Relaxed structures from a DFT study of randomly placed interstitial H atoms in NiAl (Pm-3m); 2.8 per 100 lattice sites

They can include metastable forms, forms that only their symmetry keeps from distorting, and reference structures, such as a clean host or a free molecule. Many lattices were held, and may come from another functional. Learned potentials proposed many of the starting structures, and made any amorphous part.

A periodic cell (106 Al, 6 H and 106 Ni atoms), relaxed in PBEsol with the lattice free:
218
Lattice="0.003 -11.4922 5.7356 2.8576 -5.7341 -11.4454 14.3496 2.8725 2.8742" pbc="T T T"
Ni 2.862 -5.742 -11.426
Al 4.319 -7.176 -10.038
Ni 5.708 -8.606 -8.582
Ni 8.614 -5.88 -8.58
Ni 2.727 -5.74 -8.59
H 4.313 -5.748 -8.583
Ni 5.901 -5.731 -8.583
Ni 11.446 -5.732 -8.579
H 8.613 -4.292 -8.586
Ni 2.867 -8.6 -8.438
Al 4.287 -12.91 -7.151
Al 7.17 -10.044 -7.153
Al 15.725 -4.285 -7.156
Al 4.307 -10.064 -7.135
Al 4.318 -7.195 -7.107
Al 7.176 -7.207 -7.123
Al 10.053 -7.191 -7.13
Al 12.894 -7.175 -7.145
Al 4.322 -4.298 -7.126
Al 7.165 -4.28 -7.106
Al 10.065 -4.299 -7.12
Al 12.893 -4.307 -7.149
Ni 2.853 -14.34 -5.725
Ni 5.736 -14.332 -5.739
Ni 2.851 -11.486 -5.717
Ni 5.741 -11.484 -5.723
Ni 8.612 -11.48 -5.723
Ni 11.472 -11.472 -5.712
Ni 2.847 -8.622 -5.704
Ni 5.748 -8.629 -5.705
Ni 8.618 -8.62 -5.709
Ni 11.473 -8.612 -5.704
Ni 14.322 -8.617 -5.702
Ni 2.876 -5.731 -5.741
Ni 5.733 -5.744 -5.711
Ni 8.611 -5.727 -5.721
Ni 11.477 -5.748 -5.701
Ni 14.338 -5.745 -5.72
Ni 8.611 -2.866 -5.716
Ni 11.487 -2.865 -5.706
Ni 14.311 -2.87 -5.717
Ni 5.72 -2.849 -5.705
Ni 2.856 -2.855 -5.565
Al 4.317 -15.772 -4.326
Al 7.164 -15.766 -4.32
Al 4.317 -12.898 -4.293
Al 7.158 -12.904 -4.291
Al 10.058 -12.902 -4.295
Al 12.893 -12.908 -4.271
Al 4.282 -10.065 -4.295
Al 7.195 -10.066 -4.295
Al 10.043 -10.044 -4.275
Al 12.899 -10.044 -4.271
Al 15.765 -10.04 -4.276
Al 4.286 -7.169 -4.296
Al 7.194 -7.163 -4.296
Al 10.036 -7.18 -4.278
Al 12.904 -7.176 -4.276
Al 15.755 -7.188 -4.266
Al 1.439 -4.347 -4.278
Al 4.318 -4.319 -4.266
Al 7.172 -4.304 -4.281
Al 10.04 -4.305 -4.283
Al 12.905 -4.309 -4.276
Al 15.741 -1.457 -4.279
Al 10.044 -1.432 -4.278
Al 12.885 -1.438 -4.288
Al 15.741 -4.304 -4.25
Ni 2.881 -14.363 -2.994
Ni 5.741 -8.618 -3.001
Ni 2.857 -11.496 -2.852
Ni 8.62 -11.487 -2.85
Ni 2.871 -8.613 -2.854
Ni 2.869 -5.756 -2.855
Ni 8.617 -5.733 -2.858
Ni 11.47 -5.743 -2.851
Ni 2.861 -2.871 -2.858
Ni 5.748 -2.867 -2.855
Ni 8.609 -2.869 -2.857
Ni 11.465 -2.881 -2.855
Ni 5.729 -14.37 -2.838
Ni 11.464 -14.361 -2.843
Ni 14.313 -14.343 -2.849
Ni 8.61 -14.204 -2.845
Ni 5.742 -11.46 -2.846
Ni 11.473 -11.475 -2.84
Ni 14.326 -11.475 -2.837
Ni 8.601 -8.625 -2.84
Ni 11.472 -8.609 -2.844
Ni 14.331 -8.607 -2.84
Ni 5.743 -5.758 -2.846
Ni 14.329 -5.745 -2.837
Ni 14.323 -2.869 -2.822
H 2.843 -14.345 -1.41
Al 4.33 -12.891 -1.418
Al 7.162 -12.906 -1.399
Al 10.06 -12.906 -1.395
Al 12.897 -12.913 -1.41
Al 15.744 -12.914 -1.434
Al 4.276 -10.07 -1.419
Al 7.204 -10.073 -1.413
Al 1.425 -10.044 -1.418
Al 10.043 -10.044 -1.411
Al 12.902 -10.043 -1.409
Al 15.758 -10.032 -1.421
H 5.735 -8.616 -1.418
Al 1.421 -7.183 -1.423
Al 4.283 -7.161 -1.42
Al 7.203 -7.156 -1.42
Al 10.041 -7.178 -1.419
Al 12.9 -7.174 -1.414
Al 15.774 -7.177 -1.406
Al 1.45 -4.342 -1.429
Al 4.308 -4.309 -1.427
Al 7.177 -4.311 -1.427
Al 10.04 -4.312 -1.423
Al 12.901 -4.314 -1.413
Al 15.777 -4.31 -1.412
Al 12.874 -1.461 -1.417
Al 1.452 -1.409 -1.432
Al 4.307 -1.438 -1.425
Al 7.177 -1.435 -1.425
Al 10.042 -1.439 -1.424
H 14.327 0.001 -1.422
Ni 2.865 -11.492 0.01
Ni 5.748 -11.463 0.02
Ni 8.62 -11.492 0.035
Ni 11.468 -11.475 0.025
Ni 14.341 -11.476 0.021
Ni 2.874 -8.612 0.004
Ni 8.601 -8.613 0.01
Ni 11.47 -8.604 0.016
Ni 14.331 -8.593 0.012
Ni 2.872 -5.752 0.01
Ni 5.742 -5.755 -0.002
Ni 8.617 -5.735 0.014
Ni 11.473 -5.743 0.018
Ni 14.34 -5.743 0.016
Ni 2.865 -2.891 -0.008
Ni 5.75 -2.883 -0.009
Ni 8.614 -2.881 0.003
Ni 11.458 -2.89 0.015
Ni 14.337 -2.875 0.008
Ni 2.873 0.005 -0.008
Ni 5.748 0.008 0.002
Ni 8.62 -0.007 -0.006
Ni 11.475 0.001 0.002
Ni 14.331 0.001 0.145
Ni 5.746 -8.618 0.16
Al 1.433 -10.042 1.442
Al 12.889 -10.027 1.441
Al 15.759 -10.003 1.44
Al 1.431 -7.187 1.44
Al 10.04 -7.176 1.444
Al 1.459 -4.343 1.44
Al 4.312 -4.313 1.436
Al 7.177 -4.314 1.434
Al 10.04 -4.313 1.444
Al 12.911 -4.31 1.449
Al 4.316 -1.472 1.402
Al 7.195 -1.456 1.417
Al 12.876 -1.471 1.442
Al 10.04 -1.436 1.44
Al 10.04 1.431 1.437
Al 12.878 1.469 1.442
Al 1.438 -12.877 1.465
Al 4.322 -12.902 1.467
Al 7.18 -12.922 1.451
Al 4.292 -10.059 1.459
Al 7.197 -10.061 1.467
Al 10.044 -10.045 1.454
Al 4.297 -7.168 1.457
Al 7.193 -7.163 1.458
Al 12.908 -7.173 1.453
Ni 14.338 -11.473 2.741
Ni 14.335 -0.008 2.738
Ni 2.879 -11.469 2.89
Ni 5.75 -11.491 2.886
Ni 8.618 -11.494 2.887
Ni 11.482 -11.484 2.893
Ni 2.866 -8.613 2.883
Ni 5.75 -8.615 2.881
Ni 8.621 -8.61 2.882
Ni 11.467 -8.597 2.879
Ni 14.333 -8.608 2.901
Ni 2.879 -5.755 2.879
Ni 5.747 -5.729 2.872
Ni 8.616 -5.738 2.878
Ni 11.477 -5.741 2.876
Ni 14.342 -5.745 2.884
Ni 5.754 -2.888 2.866
Ni 8.616 -2.881 2.868
Ni 11.462 -2.888 2.874
Ni 14.343 -2.873 2.891
Ni 11.474 -0.007 2.879
Al 1.427 -10.052 4.3
Al 7.185 -10.051 4.307
Al 10.045 -10.05 4.311
Al 4.317 -10.049 4.305
Al 12.877 -10.018 4.317
Al 4.323 -7.179 4.3
Al 7.183 -7.178 4.303
Al 10.045 -7.169 4.309
Al 12.907 -7.169 4.319
Al 7.184 -4.311 4.303
Al 10.044 -4.311 4.31
Al 12.909 -4.312 4.314
Al 12.878 -1.472 4.31
H 14.319 -0.027 4.308
Ni 5.757 -8.618 5.729
Ni 8.625 -8.609 5.73
Ni 11.461 -8.598 5.75
Ni 14.337 -8.61 5.743
Ni 11.475 -5.741 5.748
Ni 14.345 -2.868 5.734
Ni 14.343 -5.742 5.758
Al 7.21 -10.054 7.139
Al 12.912 -7.179 7.18

A periodic cell (106 Al, 6 H and 106 Ni atoms), relaxed in PBEsol with the lattice free:
218
Lattice="-2.8581 5.7275 -11.4554 2.8634 -11.4488 -5.726 -14.3936 -2.8881 0.0136" pbc="T T T"
Ni -14.385 -8.594 -17.156
Al -12.944 -7.173 -15.727
Al -10.072 -7.164 -15.734
Al -7.226 -7.153 -15.712
Al -4.294 -7.149 -15.711
Al -7.21 -4.289 -15.725
Al -4.299 -4.284 -15.726
Al -1.428 -4.293 -15.74
Ni -11.508 -8.602 -14.303
Ni -8.645 -8.601 -14.298
Ni -14.374 -5.755 -14.297
Ni -11.508 -5.743 -14.3
Ni -8.648 -5.727 -14.295
Ni -5.758 -5.734 -14.316
Ni -2.866 -5.717 -14.299
Ni 0.007 -5.72 -14.315
Ni -14.355 -2.884 -14.299
Ni -11.522 -2.871 -14.305
Ni -8.64 -2.883 -14.307
Ni -5.747 -2.859 -14.304
Ni -2.869 -2.854 -14.308
Al -12.95 -10.036 -12.874
Al -10.08 -10.038 -12.875
Al -12.946 -7.182 -12.866
Al -10.074 -7.169 -12.871
Al -7.203 -7.161 -12.877
Al -4.321 -7.155 -12.878
Al -1.435 -7.153 -12.885
Al -12.938 -4.318 -12.868
Al -10.077 -4.305 -12.873
Al -7.196 -4.304 -12.881
Al -4.316 -4.303 -12.882
Al -1.426 -4.293 -12.883
Al -10.06 -1.46 -12.861
Al -7.212 -1.459 -12.863
Al -4.309 -1.464 -12.856
Al -1.41 -1.442 -12.872
Al -7.184 1.432 -12.88
Al -15.8 -1.468 -12.827
Al -12.94 -1.474 -12.845
Al -4.321 1.443 -12.834
Ni -8.639 -8.604 -11.451
Ni -2.89 -8.608 -11.47
Ni 0.016 -8.589 -11.462
Ni -5.766 -5.732 -11.453
Ni -2.868 -2.873 -11.455
Ni -5.74 -0.015 -11.457
Ni -2.872 -0.013 -11.455
Ni -11.505 -8.608 -11.449
Ni -5.779 -8.587 -11.448
Ni -14.375 -5.743 -11.431
Ni -11.504 -5.742 -11.44
Ni -8.637 -5.734 -11.449
Ni -2.869 -5.725 -11.444
Ni -0.001 -5.729 -11.443
Ni -14.378 -2.899 -11.416
Ni -11.502 -2.888 -11.426
Ni -8.637 -2.876 -11.441
Ni -5.764 -2.884 -11.447
Ni -14.36 -0.012 -11.442
Ni -11.517 -0.015 -11.448
Ni -8.637 -0.012 -11.436
Ni -8.631 2.725 -11.44
Ni -14.373 2.862 -11.427
Ni -11.484 2.873 -11.434
Ni -5.763 2.891 -11.438
Ni -2.854 2.881 -11.432
H -8.629 4.299 -11.447
Al -1.442 -7.189 -10.054
Al -12.931 -10.057 -10.028
Al -10.075 -10.042 -10.019
Al -7.211 -10.033 -10.025
Al -4.342 -10.01 -10.004
Al -12.93 -7.172 -10.022
Al -10.069 -7.175 -10.015
Al -7.209 -7.165 -10.017
Al -4.34 -7.177 -10.037
Al -12.943 -4.321 -10.002
Al -10.068 -4.315 -10.012
Al -7.198 -4.307 -10.013
Al -4.337 -4.291 -10.032
Al -1.428 -4.28 -10.049
Al -7.206 -1.455 -10.028
Al -4.297 -1.457 -10.03
Al -12.942 -1.448 -10.006
Al -10.069 -1.44 -10.01
Al -1.434 -1.432 -10.018
Al -15.805 1.418 -10.005
Al -12.936 1.421 -10.008
Al -10.081 1.406 -9.997
Al -7.185 1.425 -10.014
Al -4.295 1.447 -10.032
Al -1.427 1.434 -10.021
Al -4.3 4.302 -10.014
Ni -5.741 -0.012 -8.733
Ni -11.512 -11.482 -8.582
Ni -8.644 -11.474 -8.588
Ni -5.788 -11.454 -8.596
Ni -11.501 -8.618 -8.583
Ni -8.648 -8.608 -8.586
Ni -5.783 -8.597 -8.591
Ni -2.88 -8.573 -8.593
Ni -0.002 -8.576 -8.589
Ni -11.498 -5.743 -8.584
Ni -8.627 -5.738 -8.583
Ni -5.768 -5.737 -8.587
Ni -3.024 -5.734 -8.594
H -1.438 -5.746 -8.596
Ni 0.146 -5.74 -8.593
Ni -14.385 -2.88 -8.586
Ni -11.5 -2.876 -8.587
Ni -8.639 -2.883 -8.587
Ni -5.76 -2.859 -8.579
Ni -2.865 -2.892 -8.598
Ni -0.004 -2.877 -8.597
Ni -14.378 -0.018 -8.582
Ni -11.51 -0.018 -8.578
Ni -8.62 -0.01 -8.571
Ni -2.884 0.001 -8.589
Ni -8.636 2.876 -8.597
Ni -5.74 2.851 -8.571
Ni -2.852 2.876 -8.606
Al -10.083 -12.905 -7.15
Al -10.073 -10.051 -7.157
Al -7.211 -10.04 -7.156
Al -4.35 -10.013 -7.175
Al -1.437 -10.006 -7.169
Al 1.438 -10.019 -7.159
Al -12.918 -7.186 -7.15
Al -10.07 -7.173 -7.155
Al -7.211 -7.17 -7.154
Al -12.928 -4.3 -7.173
Al -10.07 -4.314 -7.155
Al -7.199 -4.308 -7.153
Al -12.949 -1.451 -7.155
Al -7.217 -1.463 -7.157
Al -4.285 -1.464 -7.16
Al -10.068 -1.439 -7.157
Al -1.447 -1.414 -7.18
H -5.756 -0.012 -7.157
Al -10.068 1.419 -7.155
Al -1.424 1.431 -7.168
Al -7.219 1.451 -7.159
Al -4.281 1.455 -7.163
Al -12.939 -10.063 -7.132
Al -4.347 -7.18 -7.145
Al -1.441 -7.189 -7.132
Al -4.335 -4.293 -7.138
Al -1.453 -4.294 -7.148
Ni 0.016 -2.843 -5.88
Ni -11.511 -11.483 -5.714
Ni -8.649 -11.474 -5.715
Ni -5.768 -11.464 -5.718
Ni -0.025 -11.45 -5.717
Ni -2.897 -11.305 -5.731
Ni -11.497 -8.635 -5.733
Ni -8.641 -8.62 -5.73
Ni -5.784 -8.611 -5.725
Ni -2.905 -8.602 -5.724
Ni 0.013 -8.607 -5.721
Ni -2.877 -5.754 -5.728
Ni -11.507 -5.739 -5.705
Ni -8.645 -5.738 -5.709
Ni -5.77 -5.738 -5.727
Ni -0.018 -5.73 -5.721
Ni -14.388 -2.892 -5.722
Ni -11.501 -2.863 -5.74
Ni -8.638 -2.875 -5.726
Ni -5.76 -2.85 -5.732
Ni -2.869 -2.86 -5.711
Ni -14.378 -0.029 -5.725
Ni -11.509 -0.021 -5.728
Ni -8.62 -0.009 -5.733
Ni -2.89 0.009 -5.741
Ni -5.751 -0.003 -5.58
Al -10.077 -10.049 -4.279
Al -7.217 -10.038 -4.284
Al -12.922 -7.212 -4.318
Al -10.073 -7.202 -4.313
Al -7.197 -7.189 -4.303
Al -4.348 -7.183 -4.304
Al -1.446 -7.195 -4.314
Al 1.455 -7.174 -4.304
Al -12.937 -4.271 -4.302
Al -10.075 -4.289 -4.312
Al -7.183 -4.288 -4.302
Al -4.339 -4.289 -4.303
Al -1.463 -4.308 -4.313
H -0.001 -2.849 -4.301
Al -12.944 -1.453 -4.291
Al -7.212 -1.451 -4.278
Al -10.072 -1.44 -4.296
Al -4.303 -1.449 -4.276
Al -1.46 -1.398 -4.299
Al -4.299 1.443 -4.281
Al -1.427 1.436 -4.304
Ni -11.667 -5.738 -2.853
Ni -8.496 -5.745 -2.862
Ni -5.769 -5.741 -2.86
Ni 0.135 -5.724 -2.871
Ni -14.391 -2.885 -2.86
Ni -8.659 -2.89 -2.862
Ni -2.841 -2.88 -2.872
Ni -2.864 0.018 -2.863
H -10.081 -5.754 -2.849
Ni -3.041 -5.751 -2.844
H -1.452 -5.759 -2.849
Ni -11.494 -2.881 -2.849
Ni -5.764 -2.853 -2.845
Ni -5.754 -0.01 -2.847
Ni -0.014 -2.877 -2.722
Al -7.229 -1.436 -1.452
Al -4.29 -1.433 -1.454
Al -12.955 -4.285 -1.391
Al -10.077 -4.284 -1.391
Al -7.207 -4.304 -1.422
Al -10.075 -1.442 -1.421
Al -1.448 -1.411 -1.412

A periodic cell (106 Al, 6 H and 106 Ni atoms), relaxed in PBEsol with the lattice free:
218
Lattice="-0.0019 -5.7347 11.4783 -8.6161 8.6106 5.7447 -11.4828 -8.6067 -2.87" pbc="T T T"
Al -12.905 -7.158 -1.423
Al -10.067 -7.188 -1.448
Ni -11.472 -8.615 0.005
Ni -14.339 -5.738 0.019
Ni -11.486 -5.738 0.02
Ni -8.752 -5.737 -0.011
H -7.178 -5.745 0
Ni -8.597 -2.872 -0.005
Ni -5.745 -2.863 -0.008
H -2.882 -1.429 -0.009
Al -12.925 -7.198 1.413
Al -10.042 -7.199 1.441
Al -15.825 -4.301 1.436
Al -12.905 -4.286 1.426
Al -10.041 -4.269 1.435
Al -4.317 -4.286 1.446
Al -10.044 -1.432 1.431
Al -7.179 -1.425 1.427
Al -4.323 1.452 1.449
Al -7.177 -4.273 1.457
Al -12.892 -1.429 1.459
Al -4.333 -1.432 1.455
Al -1.411 -1.431 1.458
Ni -2.879 -0.005 2.85
Ni -11.487 -11.468 2.878
Ni -11.509 -8.602 2.868
Ni -8.61 -8.616 2.894
Ni -14.504 -5.737 2.883
H -12.926 -5.746 2.878
Ni -11.348 -5.726 2.874
Ni -8.587 -5.746 2.873
Ni -5.756 -5.734 2.855
Ni -17.241 -2.859 2.877
Ni -14.347 -2.864 2.863
Ni -11.49 -2.875 2.883
Ni -2.86 -2.862 2.863
Ni -8.611 -2.843 2.873
Ni -5.745 -2.848 2.884
Ni -17.245 -0.003 2.872
Ni -14.351 -0.015 2.852
Ni -11.466 0.004 2.877
Ni -8.612 0.001 2.869
Ni -5.757 0.006 2.876
Ni -8.61 2.861 2.864
Ni -5.764 2.863 2.869
Al -10.066 -10.052 4.294
Al -12.922 -10.036 4.312
Al -12.927 -7.195 4.339
Al -10.057 -7.185 4.297
Al -7.147 -7.176 4.288
Al -15.808 -4.281 4.321
Al -12.925 -4.272 4.337
Al -10.041 -4.273 4.312
Al -7.163 -4.284 4.301
Al -4.324 -4.285 4.322
Al -18.664 -1.432 4.313
Al -15.79 -1.435 4.306
Al -12.925 -1.427 4.309
Al -10.048 -1.43 4.307
Al -7.177 -1.427 4.309
Al -4.301 -1.425 4.31
Al -1.443 -1.432 4.31
Al -15.791 1.404 4.282
Al -12.902 1.419 4.294
Al -10.04 1.435 4.307
Al -7.185 1.436 4.311
Al -4.324 1.423 4.294
Al -12.913 4.298 4.28
Al -10.027 4.29 4.289
Al -7.185 4.307 4.307
Ni -11.488 -11.476 5.733
Ni -8.611 -8.75 5.741
H -8.618 -7.17 5.737
Ni -14.361 -5.732 5.731
Ni -11.487 -5.742 5.732
Ni -17.23 -2.855 5.748
Ni -8.608 -2.853 5.748
Ni -5.738 -2.851 5.746
Ni -17.217 0.008 5.74
Ni -14.37 0.008 5.742
Ni -11.483 -0.005 5.733
Ni -8.607 -0.017 5.738
Ni -5.744 -0.005 5.742
Ni -2.867 0.014 5.747
Ni -14.219 2.863 5.736
Ni -5.753 2.869 5.742
Ni -11.481 5.609 5.727
Ni -8.619 5.764 5.731
Ni -8.628 8.598 5.739
Ni -14.366 -8.614 5.754
Ni -11.471 -8.603 5.754
Ni -5.755 -5.742 5.752
Ni -8.603 -5.591 5.754
Ni -14.363 -2.854 5.754
Ni -11.486 -2.85 5.751
Ni -2.881 -2.854 5.754
Ni -11.465 2.865 5.754
Ni -8.616 2.866 5.757
Al -10.058 -10.059 7.187
Al -12.923 -10.037 7.173
Al -15.791 -7.167 7.178
Al -12.929 -7.166 7.175
Al -10.077 -7.162 7.197
Al -7.152 -7.17 7.199
Al -4.3 -7.169 7.168
Al -15.788 -4.3 7.178
Al -12.923 -4.302 7.176
Al -10.063 -4.282 7.187
Al -7.163 -4.277 7.192
Al -4.305 -4.301 7.173
Al -1.443 -4.302 7.175
Al -18.665 -1.426 7.184
Al -15.796 -1.43 7.181
Al -12.916 -1.428 7.178
Al -10.047 -1.429 7.184
Al -7.18 -1.426 7.186
Al -4.309 -1.426 7.18
Al -15.792 1.408 7.203
Al -12.917 1.408 7.18
Al -10.046 1.408 7.156
Al -7.167 1.42 7.171
Al -4.328 1.423 7.195
Al -10.031 4.319 7.17
Al -7.171 4.323 7.167
Ni -11.482 -11.478 8.6
Ni -8.611 -11.48 8.629
Ni -14.359 -8.604 8.62
Ni -11.488 -8.611 8.604
Ni -8.619 -8.587 8.588
Ni -5.735 -8.611 8.598
Ni -17.232 -5.724 8.607
Ni -14.357 -5.739 8.62
Ni -11.488 -5.719 8.608
Ni -8.614 -5.739 8.597
Ni -5.739 -5.721 8.607
Ni -2.874 -5.743 8.614
Ni -17.228 -2.86 8.607
Ni -14.351 -2.862 8.601
Ni -11.485 -2.86 8.612
Ni -8.616 -2.863 8.619
Ni -5.742 -2.857 8.613
Ni -2.874 -2.861 8.602
Ni -14.344 -0.022 8.618
Ni -11.473 0.009 8.622
Ni -8.626 0.013 8.62
Ni -5.744 -0.008 8.623
Ni -11.629 2.87 8.634
H -10.051 2.86 8.617
Ni -8.471 2.873 8.619
Ni -5.744 2.875 8.623
Ni -8.621 5.731 8.629
Al -12.909 -10.054 10.03
Al -10.065 -10.021 10.032
Al -7.18 -10.011 10.017
Al -15.821 -7.167 10.017
Al -12.901 -7.165 10.017
Al -10.044 -7.165 10.043
Al -7.18 -7.163 10.041
Al -4.333 -7.169 10.015
Al -18.665 -4.299 10.045
Al -15.803 -4.284 10.032
Al -12.908 -4.283 10.035
Al -10.049 -4.302 10.045
Al -7.182 -4.302 10.043
Al -4.32 -4.283 10.03
Al -1.426 -4.289 10.026
Al -15.777 -1.45 10.04
Al -7.186 -1.433 10.046
Al -12.915 -1.433 10.054
Al -10.049 -1.434 10.051
Al -4.31 -1.432 10.052
Al -12.937 1.422 10.069
Al -10.051 1.412 10.08
Al -7.168 1.424 10.064
Al -10.06 4.336 10.077
Al -7.169 4.325 10.064
Ni -14.369 -8.739 11.465
Ni -11.492 -8.576 11.466
H -14.372 -7.165 11.474
Ni -17.221 -5.732 11.478
Ni -11.493 -5.743 11.476
Ni -8.615 -5.732 11.473
Ni -5.734 -5.739 11.472
Ni -14.356 -5.589 11.483
Ni -2.875 -5.589 11.479
Ni -17.237 -2.87 11.481
Ni -14.349 -2.866 11.485
Ni -11.476 -2.865 11.483
Ni -8.615 -2.869 11.478
Ni -5.757 -2.868 11.476
Ni -2.873 -2.865 11.471
Ni -14.368 -0.004 11.492
Ni -11.489 -0.009 11.496
Ni -8.61 -0.006 11.494
Ni -5.753 -0.008 11.476
Ni -11.481 2.876 11.473
Ni -8.628 2.878 11.474
Al -15.819 -7.168 12.938
Al -18.666 -4.302 12.915
Al -15.81 -4.287 12.928
Al -12.905 -4.285 12.931
Al -10.046 -4.305 12.908
Al -7.181 -4.305 12.907
Al -15.783 -1.452 12.931
Al -4.326 -1.451 12.903
Al -12.919 -1.436 12.921
Al -10.048 -1.433 12.917
Al -7.179 -1.435 12.916
Al -10.052 1.442 12.915
Al -7.183 1.444 12.911
Ni -11.47 -2.871 14.34
Ni -8.605 -0.001 14.336
Ni -5.743 0.016 14.343
Ni -8.612 2.883 14.338
Ni -14.368 -2.872 14.37
Ni -11.482 0.015 14.356
Al -10.028 1.443 15.754
Al -7.184 1.443 15.776
